Relaxed point defects in Cd5TeSe4 (P3m1)

Each is one defect in a periodic cell, named by the atoms that it adds and removes. Nearby atoms may have rearranged, and its site needn't be the most stable one. Unless it was free, the lattice is the bulk crystal's, which may come from another functional.

Sn in place of one Cd atom (Cd39Se32SnTe8, charge +1, atomic moments summing to 0.7 μB), loosely relaxed in HSE06:
80
Lattice="8.7477 0 0 4.3739 7.5757 0 0 0 35.7115" pbc="T T T"
Cd 0.035 0.034 0.068
Cd 4.406 0.033 0.073
Cd 2.221 3.823 0.065
Cd 6.595 3.824 0.067
Se 4.393 2.547 0.859
Se 8.766 2.546 0.859
Se 6.579 6.334 0.865
Se 10.955 6.334 0.86
Cd 4.337 2.493 3.522
Cd 8.71 2.493 3.522
Cd 6.523 6.28 3.527
Cd 10.898 6.28 3.523
Se 6.539 3.768 4.322
Se 10.913 3.769 4.321
Se 8.727 7.557 4.322
Se 13.099 7.557 4.322
Cd 0.041 0.035 6.968
Cd 4.416 0.035 6.968
Cd 2.229 3.823 6.967
Cd 6.602 3.823 6.968
Se 4.4 2.547 7.785
Se 8.774 2.546 7.783
Se 6.587 6.334 7.784
Se 10.961 6.334 7.785
Cd 4.332 2.49 10.417
Cd 8.707 2.49 10.415
Cd 6.519 6.277 10.417
Cd 10.893 6.277 10.418
Se 6.537 3.766 11.253
Se 10.909 3.766 11.255
Se 8.723 7.555 11.251
Se 13.097 7.555 11.253
Cd 0.045 0.037 13.874
Cd 4.421 0.036 13.872
Cd 2.23 3.82 13.876
Cd 6.61 3.82 13.873
Se 4.402 2.545 14.726
Se 8.775 2.544 14.739
Se 6.59 6.332 14.72
Se 10.963 6.332 14.724
Cd 4.325 2.478 17.334
Cd 6.516 6.269 17.326
Cd 10.883 6.268 17.332
Cd 8.698 2.479 17.351
Se 6.527 3.763 18.207
Se 10.906 3.759 18.206
Se 8.716 7.545 18.209
Se 13.093 7.538 18.205
Cd 4.402 0.017 20.811
Cd 2.233 3.816 20.805
Cd 6.553 3.838 20.807
Cd 4.411 7.529 20.805
Se 8.741 2.504 21.628
Se 4.379 2.524 21.699
Se 6.579 6.316 21.741
Se 10.938 6.309 21.708
Cd 4.357 2.382 24.286
Cd 10.855 6.321 24.303
Sn 8.806 2.609 24.356
Cd 6.497 6.266 24.353
Te 8.694 0.019 25.531
Te 8.701 7.513 25.537
Te 6.478 3.741 25.561
Te 2.367 3.854 25.595
Cd 0.036 0.041 28.431
Cd 4.417 0.03 28.376
Cd 2.249 3.829 28.487
Cd 6.599 3.815 28.457
Se 4.412 2.523 29.201
Se 8.782 2.551 29.191
Se 6.584 6.338 29.159
Se 10.958 6.352 29.19
Cd 6.535 6.285 31.833
Cd 4.335 2.485 31.873
Cd 8.695 2.482 31.874
Cd 10.9 6.282 31.864
Te 6.529 3.78 32.93
Te 10.903 3.764 32.929
Te 4.36 7.54 32.932
Te 8.723 7.548 32.941

Sn in place of one Cd atom (Cd39Se32SnTe8), relaxed in HSE06:
80
Lattice="8.7477 0 0 4.3739 7.5757 0 0 0 35.7115" pbc="T T T"
Cd 4.424 0.047 0.021
Cd 0.049 0.073 0.045
Cd 2.232 3.855 -0.002
Cd 6.604 3.858 0.006
Se 4.401 2.566 0.838
Se 8.775 2.59 0.86
Se 6.589 6.362 0.869
Se 10.973 6.358 0.865
Cd 4.338 2.499 3.49
Cd 8.712 2.51 3.509
Cd 6.525 6.29 3.517
Cd 10.901 6.288 3.513
Se 6.537 3.777 4.337
Se 10.921 3.776 4.337
Se 8.73 7.568 4.338
Se 13.103 7.573 4.338
Cd 0.037 0.03 6.985
Cd 4.411 0.028 6.987
Cd 2.225 3.815 6.985
Cd 6.596 3.815 6.984
Se 4.393 2.538 7.817
Se 8.767 2.539 7.817
Se 6.579 6.325 7.817
Se 10.956 6.325 7.818
Cd 4.32 2.462 10.462
Cd 8.694 2.456 10.462
Cd 6.503 6.245 10.464
Cd 10.885 6.245 10.464
Se 6.525 3.732 11.297
Se 10.897 3.732 11.296
Se 8.711 7.523 11.28
Se 13.085 7.522 11.303
Cd 2.199 3.735 13.943
Cd 6.584 3.733 13.944
Cd 8.767 7.534 13.922
Cd 4.392 7.537 13.953
Se 4.374 2.459 14.776
Se 8.749 2.464 14.801
Se 6.57 6.249 14.757
Se 10.928 6.25 14.76
Cd 4.299 2.337 17.417
Cd 6.517 6.135 17.393
Cd 10.841 6.141 17.398
Cd 8.673 2.356 17.459
Se 2.141 3.636 18.248
Se 6.49 3.635 18.249
Se 4.323 7.385 18.188
Se 8.694 7.412 18.298
Cd 4.36 7.28 20.814
Cd 2.161 3.569 20.885
Cd 6.576 3.623 20.892
Cd 8.742 7.404 20.956
Se 8.714 2.228 21.591
Se 4.356 2.348 21.774
Se 6.535 6.119 21.81
Se 10.909 6.087 21.797
Sn 8.816 3.574 24.12
Cd 4.293 2.216 24.402
Cd 11.238 6.512 24.398
Cd 6.299 6.384 24.48
Te 8.791 0.741 25.319
Te 8.804 7.293 25.532
Te 6.313 3.827 25.583
Te 2.57 3.987 25.649
Cd 8.795 0.281 28.137
Cd 4.434 0.114 28.327
Cd 6.574 3.968 28.385
Cd 2.332 3.951 28.45
Se 6.528 6.511 29.106
Se 11.05 6.506 29.131
Se 8.798 2.741 29.154
Se 4.45 2.582 29.26
Cd 6.49 6.369 31.743
Cd 8.716 2.632 31.784
Cd 11.007 6.408 31.759
Cd 4.33 2.468 31.895
Te 8.769 0.131 32.938
Te 6.519 3.862 32.904
Te 10.935 3.886 32.896
Te 8.754 7.508 32.918

Sb in place of one Cd atom (Cd39SbSe32Te8, charge +1), loosely relaxed in r2SCAN+rVV10:
80
Lattice="8.7477 0 0 4.3739 7.5757 0 0 0 35.7115" pbc="T T T"
Cd 0.046 0.049 0.061
Cd 4.42 0.025 0.061
Cd 2.228 3.832 0.058
Cd 6.605 3.834 0.051
Se 4.403 2.545 0.844
Se 8.774 2.561 0.863
Se 6.585 6.342 0.865
Se 10.974 6.341 0.865
Cd 4.348 2.496 3.502
Cd 8.719 2.502 3.52
Cd 6.53 6.287 3.522
Cd 10.91 6.285 3.521
Se 2.18 3.772 4.325
Se 6.545 3.774 4.328
Se 8.736 7.563 4.324
Se 13.109 7.566 4.332
Cd 0.038 0.03 6.978
Cd 4.415 0.03 6.97
Cd 2.228 3.817 6.971
Cd 6.597 3.817 6.974
Se 4.396 2.539 7.801
Se 8.771 2.544 7.799
Se 6.585 6.329 7.8
Se 10.957 6.327 7.802
Cd 4.335 2.485 10.434
Cd 8.71 2.491 10.431
Cd 6.525 6.277 10.433
Cd 10.894 6.275 10.435
Se 6.538 3.764 11.268
Se 10.914 3.763 11.274
Se 8.726 7.552 11.281
Se 13.1 7.553 11.265
Cd 0.029 0.006 13.885
Cd 4.404 0.008 13.903
Cd 2.218 3.787 13.895
Cd 6.584 3.792 13.888
Se 8.755 2.516 14.746
Se 6.569 6.301 14.742
Se 10.952 6.299 14.744
Se 4.387 2.516 14.764
Cd 4.316 2.426 17.379
Cd 8.686 2.454 17.354
Cd 6.494 6.213 17.351
Cd 10.904 6.215 17.353
Se 2.147 3.71 18.244
Se 4.344 7.519 18.236
Se 8.715 7.473 18.194
Se 6.519 3.714 18.256
Cd 4.391 7.437 20.834
Cd 8.767 7.488 20.791
Cd 2.203 3.717 20.851
Cd 6.605 3.758 20.862
Se 4.388 2.42 21.653
Se 10.929 6.222 21.736
Se 8.744 2.399 21.77
Se 6.574 6.251 21.778
Cd 4.249 2.019 24.198
Cd 11.147 6.397 24.33
Sb 8.717 3.183 24.392
Cd 6.432 6.304 24.397
Te 8.799 0.533 25.412
Te 6.077 3.783 25.56
Te 2.626 3.851 25.558
Te 8.807 7.235 25.58
Cd 8.796 0.215 28.348
Cd 4.438 0.067 28.413
Cd 2.336 3.866 28.412
Cd 6.557 3.897 28.388
Se 8.793 2.717 29.132
Se 6.549 6.429 29.118
Se 11.038 6.405 29.125
Se 4.442 2.538 29.267
Cd 8.743 2.606 31.808
Cd 6.517 6.33 31.792
Cd 11.009 6.344 31.789
Cd 4.354 2.448 31.937
Te 8.774 0.094 32.927
Te 6.545 3.824 32.922
Te 10.951 3.837 32.929
Te 8.773 7.484 32.933

Sb in place of one Cd atom (Cd39SbSe32Te8, charge -1), loosely relaxed in r2SCAN+rVV10:
80
Lattice="8.7477 0 0 4.3739 7.5757 0 0 0 35.7115" pbc="T T T"
Se 4.502 2.529 0.849
Se 8.879 2.527 0.83
Se 6.688 6.308 0.853
Se 11.039 6.324 0.858
Cd 4.402 2.475 3.478
Cd 8.78 2.478 3.457
Cd 6.587 6.258 3.48
Cd 10.957 6.27 3.485
Se 6.609 3.747 4.336
Se 2.231 3.755 4.335
Se 4.418 7.546 4.333
Se 8.785 7.543 4.343
Cd 0.06 0.009 6.972
Cd 4.434 0.007 6.981
Cd 2.243 3.796 6.974
Cd 6.623 3.793 6.975
Se 4.416 2.519 7.818
Se 8.792 2.516 7.825
Se 6.602 6.304 7.819
Se 10.979 6.305 7.824
Cd 4.339 2.463 10.466
Cd 8.72 2.46 10.475
Cd 6.527 6.249 10.467
Cd 10.905 6.25 10.474
Se 2.173 3.738 11.307
Se 6.543 3.737 11.296
Se 4.36 7.524 11.306
Se 8.73 7.527 11.298
Cd 2.213 3.75 13.973
Cd 6.569 3.749 13.957
Cd 4.402 7.538 13.972
Cd 8.758 7.542 13.961
Se 4.377 2.471 14.807
Se 8.746 2.481 14.769
Se 6.567 6.255 14.799
Se 10.935 6.27 14.768
Cd 8.667 2.449 17.441
Cd 10.868 6.235 17.438
Cd 4.306 2.419 17.492
Cd 6.503 6.189 17.478
Se 10.874 3.723 18.23
Se 13.078 7.504 18.224
Se 6.504 3.69 18.319
Se 8.697 7.479 18.292
Cd 8.721 0.095 20.893
Cd 10.797 3.731 20.909
Cd 6.653 3.693 21.026
Cd 8.736 7.518 20.993
Se 4.301 2.494 21.67
Se 6.486 6.264 21.702
Se 10.945 6.265 21.732
Se 8.75 2.465 21.932
Cd 3.692 2.409 24.229
Cd 6.413 6.24 24.344
Cd 11.106 6.467 24.385
Te 8.667 0.66 25.342
Sb 7.649 3.428 25.392
Te 8.659 7.533 25.421
Te 10.415 3.982 25.507
Te 4.813 4.487 25.761
Cd 0.162 0.052 28.097
Cd 7.123 3.774 28.103
Cd 2.559 3.842 28.229
Cd 4.473 0.065 28.263
Se 4.739 2.562 29.077
Se 6.689 6.273 29.051
Se 11.084 6.379 29.062
Se 9.181 2.454 29.258
Cd 4.491 2.467 31.668
Cd 6.658 6.223 31.659
Cd 11.025 6.302 31.673
Cd 8.926 2.426 31.827
Te 6.705 3.722 32.873
Te 2.365 3.796 32.889
Te 4.508 7.468 32.914
Te 8.834 7.539 32.864
Cd 0.136 0.002 35.695
Cd 4.505 0.027 35.658
Cd 2.343 3.818 35.672
Cd 6.705 3.808 35.654

Sb in place of one Cd atom (Cd39SbSe32Te8, atomic moments summing to 0.5 μB), relaxed in r2SCAN+rVV10:
80
Lattice="8.7477 0 0 4.3739 7.5757 0 0 0 35.7115" pbc="T T T"
Cd 4.426 0.033 0.001
Cd 0.052 0.057 0.02
Cd 2.233 3.838 0.004
Se 4.408 2.551 0.834
Se 8.777 2.569 0.861
Se 6.592 6.345 0.858
Se 10.976 6.347 0.861
Cd 4.348 2.498 3.48
Cd 8.72 2.507 3.505
Cd 6.534 6.288 3.502
Cd 10.911 6.289 3.505
Se 2.183 3.776 4.335
Se 6.545 3.777 4.338
Se 8.738 7.567 4.334
Se 13.113 7.57 4.34
Cd 0.039 0.029 6.982
Cd 4.414 0.027 6.977
Cd 2.228 3.815 6.977
Cd 6.597 3.816 6.98
Se 4.396 2.536 7.818
Se 8.77 2.541 7.815
Se 6.584 6.327 7.817
Se 10.957 6.325 7.817
Cd 4.339 2.482 10.458
Cd 8.714 2.487 10.456
Cd 6.526 6.274 10.458
Cd 10.899 6.273 10.458
Se 6.541 3.761 11.29
Se 10.917 3.761 11.292
Se 8.729 7.548 11.297
Se 13.102 7.552 11.291
Cd 0.031 -0.001 13.933
Cd 2.221 3.779 13.933
Cd 6.589 3.782 13.93
Cd 8.78 7.568 13.94
Se 4.389 2.503 14.78
Se 8.76 2.511 14.774
Se 6.571 6.292 14.769
Se 10.954 6.29 14.771
Cd 4.322 2.424 17.424
Cd 8.7 2.463 17.416
Cd 6.501 6.22 17.41
Cd 10.912 6.22 17.412
Se 8.722 7.475 18.234
Se 2.164 3.715 18.277
Se 6.518 3.715 18.275
Se 4.349 7.527 18.256
Cd 2.18 3.701 20.926
Cd 6.592 3.736 20.919
Cd 4.38 7.462 20.898
Cd 8.754 7.455 20.871
Se 4.374 2.393 21.704
Se 8.732 2.422 21.791
Se 6.544 6.236 21.792
Se 10.935 6.218 21.769
Cd 4.207 1.923 24.274
Sb 8.738 3.703 24.27
Cd 11.264 6.472 24.386
Cd 6.284 6.312 24.456
Te 8.801 0.649 25.319
Te 6.07 3.739 25.526
Te 2.658 3.888 25.516
Te 8.808 7.116 25.602
Cd 8.796 0.137 28.086
Cd 2.294 3.851 28.329
Cd 6.594 3.895 28.314
Cd 4.452 0.094 28.378
Se 8.793 2.632 29.088
Se 6.549 6.431 29.093
Se 11.047 6.389 29.102
Se 4.434 2.57 29.246
Cd 8.733 2.604 31.725
Cd 6.508 6.329 31.728
Cd 11.03 6.363 31.728
Cd 4.323 2.457 31.884
Te 8.784 0.108 32.916
Te 6.536 3.82 32.89
Te 10.928 3.856 32.905
Te 8.774 7.487 32.901
Cd 6.614 3.84 35.697

Sb in place of one Cd atom (Cd39SbSe32Te8, charge +1), relaxed in HSE06:
80
Lattice="8.7477 0 0 4.3739 7.5757 0 0 0 35.7115" pbc="T T T"
Cd 2.233 3.836 0.048
Cd 6.61 3.839 0.042
Cd 4.425 0.03 0.052
Cd 0.051 0.054 0.05
Se 4.408 2.549 0.834
Se 8.779 2.565 0.854
Se 6.59 6.347 0.856
Se 10.979 6.345 0.855
Cd 4.344 2.493 3.5
Cd 8.715 2.498 3.518
Cd 6.526 6.283 3.519
Cd 10.906 6.282 3.519
Se 6.541 3.771 4.322
Se 10.923 3.769 4.319
Se 8.732 7.559 4.318
Se 13.105 7.563 4.326
Cd 0.043 0.034 6.974
Cd 4.419 0.033 6.965
Cd 2.233 3.821 6.967
Cd 6.602 3.821 6.97
Se 4.401 2.542 7.796
Se 8.775 2.547 7.793
Se 6.589 6.332 7.794
Se 10.961 6.331 7.796
Cd 4.33 2.479 10.429
Cd 8.705 2.485 10.426
Cd 6.52 6.271 10.429
Cd 10.889 6.269 10.43
Se 6.533 3.758 11.268
Se 10.909 3.757 11.274
Se 8.722 7.546 11.281
Se 13.095 7.548 11.266
Cd 0.035 0.011 13.888
Cd 4.41 0.012 13.906
Cd 2.225 3.792 13.897
Cd 6.591 3.795 13.89
Se 6.574 6.304 14.749
Se 4.392 2.52 14.771
Se 8.762 2.519 14.754
Se 10.958 6.303 14.752
Cd 4.312 2.42 17.386
Cd 8.682 2.447 17.362
Cd 6.491 6.208 17.356
Cd 10.897 6.209 17.36
Se 4.338 7.51 18.246
Se 8.71 7.469 18.21
Se 2.142 3.704 18.253
Se 6.517 3.709 18.265
Cd 4.4 7.449 20.845
Cd 8.775 7.491 20.804
Cd 2.213 3.722 20.86
Cd 6.602 3.757 20.871
Se 4.389 2.417 21.667
Se 10.941 6.227 21.741
Se 8.75 2.419 21.803
Se 6.578 6.251 21.779
Cd 4.252 2.008 24.207
Cd 11.134 6.385 24.338
Sb 8.706 3.175 24.417
Cd 6.428 6.294 24.403
Te 8.775 0.522 25.407
Te 2.645 3.846 25.542
Te 6.055 3.777 25.553
Te 8.812 7.232 25.585
Cd 4.442 0.072 28.42
Cd 8.8 0.221 28.357
Cd 2.341 3.873 28.411
Cd 6.557 3.902 28.386
Se 8.795 2.724 29.13
Se 6.554 6.432 29.113
Se 11.042 6.411 29.121
Se 4.445 2.545 29.26
Cd 8.736 2.607 31.813
Cd 6.512 6.33 31.795
Cd 11.005 6.344 31.792
Cd 4.349 2.448 31.938
Te 8.766 0.092 32.907
Te 6.538 3.824 32.907
Te 10.948 3.842 32.91
Te 8.772 7.483 32.916

Sb in place of one Cd atom (Cd39SbSe32Te8, atomic moments summing to 0.5 μB), loosely relaxed in HSE06:
80
Lattice="8.7477 0 0 4.3739 7.5757 0 0 0 35.7115" pbc="T T T"
Cd 0.057 0.061 0.009
Se 4.412 2.555 0.827
Se 8.782 2.573 0.855
Se 6.596 6.35 0.851
Se 10.981 6.352 0.853
Cd 4.343 2.494 3.472
Cd 8.715 2.502 3.498
Cd 6.529 6.284 3.494
Cd 10.906 6.285 3.496
Se 2.178 3.772 4.329
Se 6.541 3.773 4.332
Se 8.734 7.563 4.329
Se 13.108 7.565 4.334
Cd 0.044 0.033 6.976
Cd 4.418 0.032 6.971
Cd 2.233 3.819 6.972
Cd 6.602 3.82 6.974
Se 4.401 2.54 7.816
Se 8.775 2.545 7.812
Se 6.589 6.331 7.814
Se 10.962 6.33 7.814
Cd 4.334 2.477 10.457
Cd 8.709 2.482 10.454
Cd 6.521 6.269 10.457
Cd 10.895 6.268 10.457
Se 6.537 3.756 11.293
Se 10.912 3.756 11.295
Se 8.725 7.542 11.3
Se 13.098 7.547 11.294
Cd 0.035 0.004 13.94
Cd 2.226 3.783 13.941
Cd 6.592 3.786 13.938
Cd 8.784 7.572 13.948
Se 4.393 2.506 14.79
Se 8.764 2.515 14.782
Se 6.575 6.296 14.777
Se 10.958 6.294 14.778
Cd 4.319 2.418 17.439
Cd 8.695 2.459 17.428
Cd 6.497 6.216 17.422
Cd 10.906 6.217 17.423
Se 8.718 7.47 18.241
Se 2.158 3.711 18.276
Se 6.516 3.711 18.281
Se 4.344 7.521 18.265
Cd 2.193 3.711 20.93
Cd 6.588 3.743 20.931
Cd 4.387 7.479 20.914
Cd 8.76 7.458 20.882
Se 4.375 2.392 21.707
Se 8.741 2.453 21.809
Se 6.551 6.242 21.795
Se 10.941 6.224 21.771
Cd 4.223 1.924 24.278
Sb 8.726 3.674 24.296
Cd 11.252 6.461 24.399
Cd 6.275 6.317 24.467
Te 8.785 0.651 25.328
Te 6.077 3.74 25.508
Te 2.659 3.874 25.501
Te 8.802 7.107 25.599
Cd 8.802 0.135 28.096
Cd 2.296 3.856 28.329
Cd 6.597 3.897 28.298
Cd 4.455 0.093 28.38
Se 8.793 2.635 29.083
Se 6.557 6.425 29.093
Se 11.047 6.392 29.103
Se 4.439 2.574 29.232
Cd 8.728 2.603 31.72
Cd 6.503 6.326 31.729
Cd 11.021 6.357 31.73
Cd 4.321 2.456 31.874
Te 8.774 0.105 32.902
Te 6.535 3.817 32.881
Te 10.923 3.855 32.895
Te 8.773 7.484 32.888
Cd 4.431 0.037 35.701
Cd 2.237 3.843 35.707
Cd 6.619 3.845 35.691

Sb in place of one Cd atom (Cd39SbSe32Te8, charge -1), relaxed in HSE06:
80
Lattice="8.7477 0 0 4.3739 7.5757 0 0 0 35.7115" pbc="T T T"
Se 4.507 2.529 0.836
Se 8.884 2.53 0.82
Se 6.695 6.312 0.841
Se 11.047 6.327 0.844
Cd 4.397 2.47 3.467
Cd 8.775 2.473 3.45
Cd 6.583 6.254 3.472
Cd 10.951 6.263 3.475
Se 6.605 3.743 4.328
Se 2.227 3.75 4.328
Se 4.413 7.54 4.325
Se 8.782 7.539 4.336
Cd 0.067 0.013 6.969
Cd 4.441 0.012 6.979
Cd 2.252 3.8 6.971
Cd 6.631 3.797 6.972
Se 4.423 2.523 7.818
Se 8.799 2.52 7.824
Se 6.609 6.307 7.817
Se 10.986 6.309 7.822
Cd 4.337 2.456 10.47
Cd 8.716 2.454 10.478
Cd 6.525 6.243 10.47
Cd 10.902 6.243 10.477
Se 2.171 3.732 11.309
Se 6.541 3.731 11.299
Se 4.358 7.519 11.307
Se 8.727 7.52 11.301
Cd 2.216 3.758 13.98
Cd 6.574 3.757 13.966
Cd 4.405 7.547 13.979
Cd 8.763 7.55 13.969
Se 4.381 2.479 14.807
Se 8.75 2.488 14.778
Se 6.569 6.263 14.8
Se 10.939 6.277 14.774
Cd 10.863 6.234 17.45
Cd 4.304 2.419 17.498
Cd 8.662 2.445 17.456
Cd 6.497 6.188 17.486
Se 10.871 3.72 18.231
Se 13.072 7.499 18.231
Se 6.501 3.69 18.324
Se 8.692 7.479 18.292
Cd 8.729 0.089 20.903
Cd 10.808 3.744 20.911
Cd 6.649 3.701 21.043
Cd 8.747 7.524 20.997
Se 4.3 2.495 21.671
Se 6.5 6.272 21.713
Se 10.95 6.274 21.747
Se 8.756 2.471 21.913
Cd 3.702 2.402 24.227
Cd 6.395 6.245 24.352
Cd 11.091 6.452 24.41
Te 8.634 0.675 25.367
Sb 7.666 3.434 25.397
Te 8.647 7.515 25.421
Te 10.421 3.965 25.517
Te 4.811 4.472 25.753
Cd 0.167 0.057 28.113
Cd 7.105 3.769 28.111
Cd 2.55 3.85 28.231
Cd 4.481 0.062 28.26
Se 6.7 6.277 29.046
Se 4.72 2.559 29.074
Se 11.089 6.381 29.067
Se 9.17 2.463 29.253
Cd 4.494 2.468 31.668
Cd 6.659 6.225 31.652
Cd 11.016 6.291 31.673
Cd 8.919 2.416 31.823
Te 8.835 7.54 32.847
Te 6.706 3.726 32.862
Te 2.357 3.786 32.875
Te 4.503 7.46 32.901
Cd 4.513 0.027 35.643
Cd 6.71 3.812 35.646
Cd 0.145 0.007 35.684
Cd 2.35 3.822 35.661

Ru in place of one Cd atom (Cd39RuSe32Te8, atomic moments summing to 1.6 μB), loosely relaxed in r2SCAN+rVV10:
80
Lattice="8.7477 0 0 4.3739 7.5757 0 0 0 35.7115" pbc="T T T"
Se 4.39 2.534 0.843
Se 8.764 2.538 0.841
Se 6.581 6.327 0.84
Se 10.948 6.326 0.843
Cd 4.342 2.493 3.493
Cd 8.716 2.494 3.49
Cd 6.53 6.282 3.491
Cd 10.902 6.282 3.493
Se 6.545 3.771 4.331
Se 10.919 3.771 4.332
Se 8.732 7.559 4.333
Se 13.106 7.559 4.331
Cd 0.035 0.03 6.977
Cd 4.409 0.029 6.979
Cd 2.222 3.817 6.978
Cd 6.596 3.817 6.978
Se 4.393 2.54 7.816
Se 8.767 2.54 7.817
Se 6.58 6.328 7.816
Se 10.954 6.328 7.816
Cd 4.34 2.498 10.462
Cd 8.715 2.499 10.463
Cd 6.529 6.287 10.461
Cd 10.901 6.287 10.462
Se 6.543 3.776 11.297
Se 10.918 3.776 11.299
Se 8.731 7.563 11.303
Se 13.105 7.562 11.296
Cd 0.033 0.026 13.942
Cd 4.406 0.03 13.949
Cd 2.223 3.82 13.945
Cd 6.59 3.82 13.942
Se 4.391 2.542 14.788
Se 8.764 2.541 14.77
Se 6.576 6.328 14.79
Se 10.952 6.33 14.788
Cd 4.345 2.5 17.435
Cd 8.716 2.496 17.41
Cd 6.523 6.282 17.437
Cd 10.907 6.285 17.435
Se 6.554 3.768 18.278
Se 10.913 3.77 18.269
Se 8.732 7.561 18.259
Se 13.106 7.571 18.279
Cd 4.41 0.025 20.905
Cd 8.784 0.064 20.925
Cd 6.632 3.792 20.924
Cd 10.932 3.792 20.915
Se 4.39 2.542 21.728
Se 6.579 6.321 21.72
Se 10.956 6.318 21.728
Se 8.759 2.529 21.905
Cd 6.524 6.281 24.342
Cd 4.354 2.486 24.361
Ru 8.713 2.514 24.417
Cd 10.92 6.285 24.36
Te 8.762 0.093 25.424
Te 6.648 3.743 25.433
Te 10.776 3.681 25.387
Te 8.732 7.543 25.503
Cd 0.038 0.022 28.246
Cd 10.921 3.789 28.23
Cd 4.414 0.028 28.316
Cd 6.599 3.816 28.261
Se 8.748 2.521 29.141
Se 4.376 2.561 29.087
Se 6.576 6.323 29.121
Se 10.966 6.299 29.09
Cd 4.337 2.504 31.726
Cd 10.908 6.27 31.729
Cd 8.714 2.487 31.775
Cd 6.533 6.281 31.755
Te 6.534 3.767 32.89
Te 10.918 3.767 32.89
Te 13.101 7.543 32.893
Te 8.74 7.562 32.869
Cd 0.032 0.025 35.705
Cd 4.408 0.027 35.688
Cd 2.222 3.816 35.704
Cd 6.591 3.815 35.703

Ru in place of one Cd atom (Cd39RuSe32Te8, charge +2), loosely relaxed in r2SCAN+rVV10:
80
Lattice="8.7477 0 0 4.3739 7.5757 0 0 0 35.7115" pbc="T T T"
Cd 4.381 0.016 0.025
Cd 0.015 0.011 0.062
Cd 2.203 3.806 0.052
Cd 6.569 3.811 0.058
Se 4.374 2.523 0.827
Se 8.745 2.53 0.823
Se 6.568 6.322 0.839
Se 10.927 6.32 0.825
Cd 4.333 2.493 3.509
Cd 8.708 2.494 3.505
Cd 6.522 6.283 3.519
Cd 10.892 6.282 3.506
Se 6.536 3.768 4.31
Se 10.91 3.77 4.308
Se 8.724 7.559 4.313
Se 13.094 7.558 4.309
Cd 0.02 0.025 6.971
Cd 4.397 0.025 6.972
Cd 2.208 3.813 6.97
Cd 6.582 3.811 6.971
Se 4.379 2.536 7.797
Se 8.755 2.536 7.796
Se 6.567 6.324 7.793
Se 10.941 6.324 7.797
Cd 4.334 2.493 10.438
Cd 8.709 2.497 10.439
Cd 6.524 6.286 10.435
Cd 10.893 6.285 10.438
Se 6.536 3.774 11.275
Se 10.913 3.773 11.281
Se 8.724 7.56 11.293
Se 13.098 7.559 11.275
Cd 0.041 0.029 13.895
Cd 4.416 0.037 13.917
Cd 2.231 3.826 13.901
Cd 6.593 3.829 13.894
Se 8.768 2.546 14.745
Se 4.397 2.552 14.781
Se 6.581 6.332 14.777
Se 10.963 6.333 14.78
Cd 8.705 2.492 17.34
Cd 4.332 2.489 17.389
Cd 6.504 6.269 17.385
Cd 10.896 6.277 17.389
Se 8.717 7.548 18.244
Se 8.723 0.004 18.285
Se 6.554 3.755 18.286
Se 10.896 3.757 18.277
Cd 4.415 0.022 20.835
Cd 0.061 -0.001 20.877
Cd 2.238 3.805 20.868
Cd 6.593 3.835 20.878
Se 4.405 2.528 21.733
Se 10.961 6.32 21.722
Se 6.599 6.328 21.78
Se 8.757 2.519 21.974
Cd 4.388 2.379 24.313
Cd 10.876 6.352 24.303
Ru 8.866 2.591 24.365
Cd 6.52 6.269 24.376
Te 8.704 0.255 25.403
Te 6.747 3.593 25.395
Te 10.889 3.73 25.412
Te 8.724 7.511 25.557
Cd 0.062 0.088 28.322
Cd 2.233 3.8 28.344
Cd 6.679 3.771 28.317
Cd 4.459 0.028 28.382
Se 6.591 6.309 29.028
Se 4.439 2.565 29.079
Se 11.025 6.319 29.09
Se 8.82 2.549 29.207
Cd 6.576 6.29 31.692
Cd 4.34 2.506 31.756
Cd 10.924 6.236 31.77
Cd 8.659 2.437 31.897
Te 2.161 3.737 32.895
Te 6.516 3.813 32.899
Te 4.395 7.477 32.903
Te 8.765 7.562 32.853

Ru in place of one Cd atom (Cd39RuSe32Te8, charge -2), loosely relaxed in r2SCAN+rVV10:
80
Lattice="8.7477 0 0 4.3739 7.5757 0 0 0 35.7115" pbc="T T T"
Cd 2.23 3.822 0.001
Cd 6.6 3.818 0
Se 6.585 6.333 0.849
Se 4.396 2.543 0.869
Se 8.772 2.536 0.856
Se 10.956 6.334 0.859
Cd 4.345 2.494 3.507
Cd 8.719 2.491 3.496
Cd 6.532 6.284 3.488
Cd 10.905 6.284 3.498
Se 6.551 3.775 4.339
Se 10.92 3.774 4.343
Se 8.734 7.559 4.345
Se 13.111 7.558 4.341
Cd 0.043 0.036 6.982
Cd 4.414 0.036 6.986
Cd 2.228 3.823 6.984
Cd 6.603 3.825 6.979
Se 4.399 2.549 7.823
Se 8.771 2.547 7.824
Se 6.584 6.334 7.826
Se 10.96 6.335 7.824
Cd 4.34 2.504 10.471
Cd 8.71 2.505 10.471
Cd 6.525 6.29 10.472
Cd 10.901 6.289 10.471
Se 6.542 3.782 11.316
Se 10.916 3.78 11.31
Se 8.73 7.568 11.304
Se 13.103 7.57 11.308
Cd 0.031 0.048 13.964
Cd 4.41 0.037 13.96
Cd 2.22 3.835 13.968
Cd 6.588 3.837 13.975
Se 4.388 2.549 14.794
Se 8.763 2.56 14.797
Se 10.955 6.347 14.8
Se 6.574 6.352 14.799
Cd 4.332 2.509 17.459
Cd 8.713 2.53 17.46
Cd 6.499 6.348 17.465
Cd 10.92 6.334 17.467
Se 6.529 3.819 18.245
Se 4.354 0.004 18.298
Se 8.722 0.047 18.346
Se 10.92 3.812 18.269
Cd 6.549 3.92 20.898
Cd 10.967 3.914 20.932
Cd 4.401 0.061 20.977
Cd 8.782 0.272 21.033
Se 4.383 2.596 21.754
Se 6.534 6.418 21.783
Se 10.989 6.422 21.787
Se 8.731 2.794 21.867
Ru 8.768 2.326 24.262
Cd 4.407 2.533 24.422
Cd 6.483 6.165 24.438
Cd 10.985 6.235 24.451
Te 10.7 3.582 25.298
Te 6.841 3.565 25.39
Te 8.732 7.526 25.467
Te 8.781 0.097 25.552
Cd 2.153 3.729 28.125
Cd 6.619 3.765 28.192
Cd 4.419 0.014 28.271
Cd 4.415 7.486 28.325
Se 4.367 2.544 29.075
Se 8.753 2.455 29.14
Se 10.921 6.222 29.111
Se 6.623 6.253 29.162
Cd 4.318 2.465 31.687
Cd 8.716 2.454 31.743
Cd 10.848 6.224 31.724
Cd 6.509 6.214 31.771
Te 2.162 3.726 32.914
Te 6.525 3.698 32.911
Te 8.701 7.541 32.896
Te 13.065 7.504 32.887
Cd 0.039 0.028 35.687
Cd 4.419 0.039 35.695
